Relaxed point defects in GeLi2Br2I2 (R-3m)

Each is one defect in a periodic cell, named by the atoms that it adds and removes. Nearby atoms may have rearranged, and its site needn't be the most stable one. Unless it was free, the lattice is the bulk crystal's, which may come from another functional.

Ge in place of one I atom (Br14Ge8I13Li14, charge -1, atomic moments summing to 1.1 μB), relaxed in r2SCAN+rVV10:
49
Lattice="-10.6195 -3.6787 0 -8.4956 7.3574 0 -2.1239 -1.2262 -13.2004" pbc="T T T"
Ge -14.83 -1.19 -13.182
Ge -10.594 -1.21 -13.074
Ge -8.588 2.484 -13.102
Ge -17.052 2.582 -13.146
I -16.987 0.021 -11.456
I -8.552 0.047 -11.459
I -4.318 0.013 -11.469
I -14.884 3.692 -11.476
I -10.495 -3.597 -11.415
I -12.731 -0.107 -11.444
I -10.535 3.665 -11.409
Br -14.869 -1.235 -8.083
Br -10.619 -1.222 -8.086
Br -6.371 -1.225 -8.097
Br -16.998 2.441 -8.073
Br -8.471 2.449 -8.085
Br -12.747 2.458 -8.122
Br -10.621 6.143 -8.132
Li -10.607 3.677 -7.757
Li -10.618 -3.674 -7.712
Li -12.746 0.006 -7.72
Li -8.496 0 -7.708
Li -4.249 -0.003 -7.689
Li -14.876 3.676 -7.713
Li -6.361 3.676 -7.666
Li -14.854 -1.242 -5.452
Li -10.626 -1.23 -5.475
Li -6.371 -1.236 -5.475
Li -8.49 2.445 -5.468
Li -12.739 2.46 -5.509
Li -10.62 6.115 -5.529
Li -17.003 2.446 -5.439
Br -10.649 -3.687 -5.08
Br -12.742 0.014 -5.098
Br -8.496 -0.011 -5.077
Br -4.232 -0.026 -5.072
Br -14.866 3.669 -5.093
Br -10.616 3.681 -5.113
Br -6.361 3.665 -5.062
I -10.678 -1.277 -1.754
I -4.206 2.364 -1.761
I -12.71 2.451 -1.775
I -8.537 2.51 -1.765
I -6.345 -1.234 -1.735
I -17.07 2.496 -1.744
Ge -10.578 6.08 -1.645
Ge -3.894 -0.086 -0.259
Ge -10.683 3.871 -0.327
Ge -0.273 -0.048 -0.213

Ge in place of one I atom (Br14Ge8I13Li14, charge -3), relaxed in r2SCAN+rVV10:
49
Lattice="-10.6195 -3.6787 0 -8.4956 7.3574 0 -2.1239 -1.2262 -13.2004" pbc="T T T"
Ge -10.608 -1.222 -13.049
I -10.497 -3.616 -11.455
I -4.277 0.089 -11.451
I -10.552 3.66 -11.46
I -12.732 -0.128 -11.379
I -16.996 0.015 -11.437
I -8.59 0.082 -11.391
I -14.897 3.642 -11.41
Br -10.615 6.143 -8.339
Br -14.906 -1.255 -8.057
Br -10.6 -1.278 -8.083
Br -6.342 -1.203 -8.102
Br -16.996 2.462 -8.054
Br -12.71 2.47 -8.081
Br -8.53 2.499 -8.06
Li -12.746 -0.022 -7.938
Li -8.498 0.022 -7.901
Li -14.855 3.686 -7.793
Li -10.695 -3.746 -7.722
Li -4.151 -0.047 -7.712
Li -6.385 3.688 -7.735
Li -10.631 3.806 -7.689
Li -10.618 -1.256 -5.461
Li -6.358 -1.213 -5.469
Li -4.237 2.423 -5.371
Li -17.011 2.463 -5.362
Li -12.723 2.454 -5.403
Li -8.523 2.463 -5.399
Br -12.731 -0.007 -5.183
Br -8.495 -0.006 -5.159
Br -10.688 -3.717 -5.144
Br -4.196 -0.05 -5.144
Br -14.866 3.689 -5.147
Br -6.372 3.671 -5.114
Br -10.624 3.754 -5.129
Li -10.624 6.138 -4.258
I -6.428 -1.287 -1.809
I -10.65 -1.155 -1.808
I -16.987 2.431 -1.823
I -12.77 2.447 -1.84
I -8.416 2.448 -1.816
I -4.208 2.48 -1.833
Ge -10.625 6.13 -1.716
Ge -3.862 -0.207 -0.297
Ge -10.652 4.121 -0.293
Ge -8.875 7.144 -0.29
Ge -12.686 -0.025 -0.008
Ge -6.438 3.641 -0.012
Ge -14.882 3.749 -0.009

Ge in place of one I atom (Br14Ge8I13Li14, charge -2, atomic moments summing to 0.6 μB), relaxed in r2SCAN+rVV10:
49
Lattice="-10.6195 -3.6787 0 -8.4956 7.3574 0 -2.1239 -1.2262 -13.2004" pbc="T T T"
Ge -8.58 2.435 -13.193
Ge -10.637 -1.194 -13.092
I -10.486 -3.592 -11.467
I -16.985 0.027 -11.473
I -4.361 0.013 -11.51
I -8.585 0.082 -11.472
I -14.877 3.746 -11.483
I -12.745 -0.188 -11.399
I -10.552 3.695 -11.443
Br -10.619 6.161 -8.386
Br -14.882 -1.281 -8.068
Br -10.582 -1.264 -8.09
Br -6.335 -1.204 -8.07
Br -16.987 2.453 -8.097
Br -12.728 2.455 -8.131
Br -8.513 2.473 -8.093
Li -12.734 -0.03 -7.818
Li -10.626 3.802 -7.756
Li -10.693 -3.743 -7.721
Li -8.481 0.011 -7.743
Li -14.857 3.687 -7.732
Li -6.367 3.671 -7.725
Li -4.138 -0.069 -7.633
Li -10.611 -1.258 -5.473
Li -17.003 2.447 -5.453
Li -12.72 2.45 -5.506
Li -8.52 2.47 -5.469
Li -14.853 -1.255 -5.412
Li -6.352 -1.23 -5.406
Br -12.726 0 -5.151
Br -10.629 3.742 -5.161
Br -10.665 -3.723 -5.14
Br -8.494 0.005 -5.1
Br -4.187 -0.046 -5.075
Br -14.86 3.656 -5.114
Br -6.371 3.667 -5.103
Li -10.597 6.116 -4.312
I -6.399 -1.267 -1.797
I -10.695 -1.217 -1.811
I -17.052 2.496 -1.786
I -12.731 2.454 -1.798
I -8.497 2.504 -1.786
I -4.236 2.459 -1.793
Ge -10.54 6.065 -1.712
Ge -3.76 -0.252 -0.247
Ge -0.347 -0.074 -0.226
Ge -10.677 4.022 -0.198
Ge -12.753 0.056 -0.087
Ge -14.976 3.777 -0.08

Ge in place of one Li atom (Br14Ge8I14Li13, charge +1), loosely relaxed in r2SCAN+rVV10:
49
Lattice="-10.6195 -3.6787 0 -8.4956 7.3574 0 -2.1239 -1.2262 -13.2004" pbc="T T T"
Ge -12.675 -4.868 -13.178
Ge -6.449 -1.191 -13.195
Ge -16.972 2.429 -13.196
Ge -12.747 2.381 -13.19
Ge -8.481 2.481 -13.195
I -10.684 -3.706 -11.462
I -16.985 0 -11.468
I -8.451 -0.027 -11.485
I -4.234 -0.004 -11.472
I -12.75 0.064 -11.488
I -14.859 3.683 -11.492
I -10.63 3.7 -11.461
Br -14.871 -1.225 -8.162
Br -10.631 -1.217 -8.179
Br -6.394 -1.241 -8.163
Br -12.737 2.437 -8.155
Br -16.976 2.461 -8.166
Br -8.481 2.46 -8.178
Br -10.624 6.141 -7.769
Li -10.556 -3.641 -7.726
Li -12.752 -0.013 -7.726
Li -8.507 0.007 -7.74
Li -4.328 0.027 -7.726
Li -10.613 3.618 -7.742
Li -14.847 3.674 -7.737
Li -6.369 3.693 -7.744
Li -6.507 -1.296 -5.59
Li -14.899 -1.131 -5.59
Li -10.62 -1.118 -5.603
Li -16.869 2.418 -5.595
Li -12.811 2.36 -5.581
Li -8.389 2.402 -5.61
Br -12.761 -0.05 -5.075
Br -8.52 0.015 -5.092
Br -14.82 3.669 -5.08
Br -6.387 3.706 -5.085
Br -10.369 -3.542 -5.019
Br -4.509 0.113 -5.017
Br -10.606 3.418 -5.016
Ge -10.623 6.139 -4.906
I -10.614 6.126 -1.833
I -10.611 -1.198 -1.732
I -6.407 -1.233 -1.737
I -16.976 2.429 -1.736
I -12.759 2.444 -1.731
I -8.473 2.425 -1.73
I -4.252 2.479 -1.73
Ge -12.765 -0.01 -0.003
Ge -8.5 0.004 -0.038

Li in place of one Ge atom (Br32Ge15I32Li33, charge -1), relaxed in r2SCAN+rVV10:
112
Lattice="8.4956 -4.9049 -13.2004 0 9.8099 -13.2004 8.4956 4.9049 13.2004" pbc="T T T"
Br 8.493 4.904 -21.345
Li 8.494 2.449 -20.906
Li 6.368 6.132 -20.906
Li 10.62 6.132 -20.906
Li 8.497 4.905 -18.725
Br 8.497 2.457 -18.285
Br 6.378 6.129 -18.285
Br 10.617 6.129 -18.285
I 8.495 -2.463 -14.906
I 6.384 1.241 -14.938
I 10.616 1.237 -14.941
I 4.264 4.901 -14.939
I 8.499 4.902 -14.93
I 12.727 4.9 -14.943
I 2.123 8.586 -14.912
I 6.381 8.572 -14.941
I 10.608 8.569 -14.942
I 14.872 8.587 -14.91
Ge 6.414 -1.295 -13.203
Ge 8.502 2.429 -13.216
Ge 4.248 2.451 -13.2
Ge 6.352 6.137 -13.212
Ge 10.637 6.143 -13.215
Ge 2.084 6.196 -13.199
Ge 4.174 9.805 -13.204
Ge 8.494 9.808 -13.2
I 6.369 3.678 -11.456
I 10.622 3.677 -11.456
I 8.495 7.357 -11.455
I 8.494 -0.014 -11.445
I 4.241 7.359 -11.445
I 12.749 7.364 -11.446
Br 6.371 -1.222 -8.123
Br 10.618 -1.223 -8.124
Br 4.247 2.453 -8.125
Br 8.493 2.451 -8.126
Br 12.74 2.452 -8.126
Br 2.126 6.129 -8.123
Br 6.369 6.131 -8.126
Br 10.618 6.13 -8.127
Br 14.861 6.128 -8.124
Br 4.25 9.806 -8.125
Br 8.493 9.807 -8.127
Br 12.737 9.806 -8.123
Li 4.245 0 -7.69
Li 8.495 -0.001 -7.685
Li 12.744 0 -7.69
Li 2.122 3.677 -7.689
Li 6.37 3.678 -7.691
Li 10.618 3.678 -7.692
Li 14.866 3.676 -7.69
Li 4.247 7.357 -7.686
Li 8.494 7.357 -7.692
Li 12.742 7.356 -7.686
Li 6.371 11.036 -7.69
Li 10.617 11.036 -7.69
Li 6.374 -1.228 -5.505
Li 10.619 -1.228 -5.506
Li 4.249 2.453 -5.511
Li 8.496 2.452 -5.506
Li 12.744 2.452 -5.511
Li 2.124 6.133 -5.505
Li 6.372 6.131 -5.506
Li 10.62 6.131 -5.506
Li 14.869 6.132 -5.506
Li 4.247 9.809 -5.506
Li 8.496 9.809 -5.512
Li 12.746 9.809 -5.505
Br 4.254 0.003 -5.074
Br 8.497 0.001 -5.071
Br 12.74 0.002 -5.073
Br 2.13 3.681 -5.072
Br 6.373 3.678 -5.072
Br 10.621 3.678 -5.074
Br 14.864 3.68 -5.073
Br 4.251 7.356 -5.073
Br 8.497 7.358 -5.074
Br 12.744 7.356 -5.073
Br 6.373 11.03 -5.073
Br 10.62 11.03 -5.074
I 4.242 2.443 -1.753
I 12.751 2.447 -1.754
I 8.496 9.82 -1.755
I 8.495 2.447 -1.745
I 6.366 6.131 -1.746
I 10.623 6.131 -1.743
Ge 12.818 0.002 0.003
Ge 2.085 3.606 0.002
Ge 6.354 3.664 0.013
Ge 10.641 3.671 0.01
Ge 4.247 7.356 0.001
Ge 8.489 7.378 0.012
Ge 6.411 11.105 -0.001
Li 8.495 14.712 0
I 2.118 1.217 1.711
I 6.381 1.237 1.743
I 10.609 1.234 1.738
I 14.87 1.222 1.711
I 4.267 4.907 1.744
I 8.494 4.906 1.729
I 12.73 4.906 1.74
I 6.375 8.568 1.741
I 10.61 8.568 1.737
I 8.496 12.27 1.709
Br 6.373 3.679 5.088
Br 10.613 3.68 5.087
Br 8.494 7.351 5.088
Li 8.494 4.904 5.529
Li 6.37 3.676 7.711
Li 10.623 3.677 7.711
Li 8.497 7.359 7.712
Br 8.497 4.904 8.146
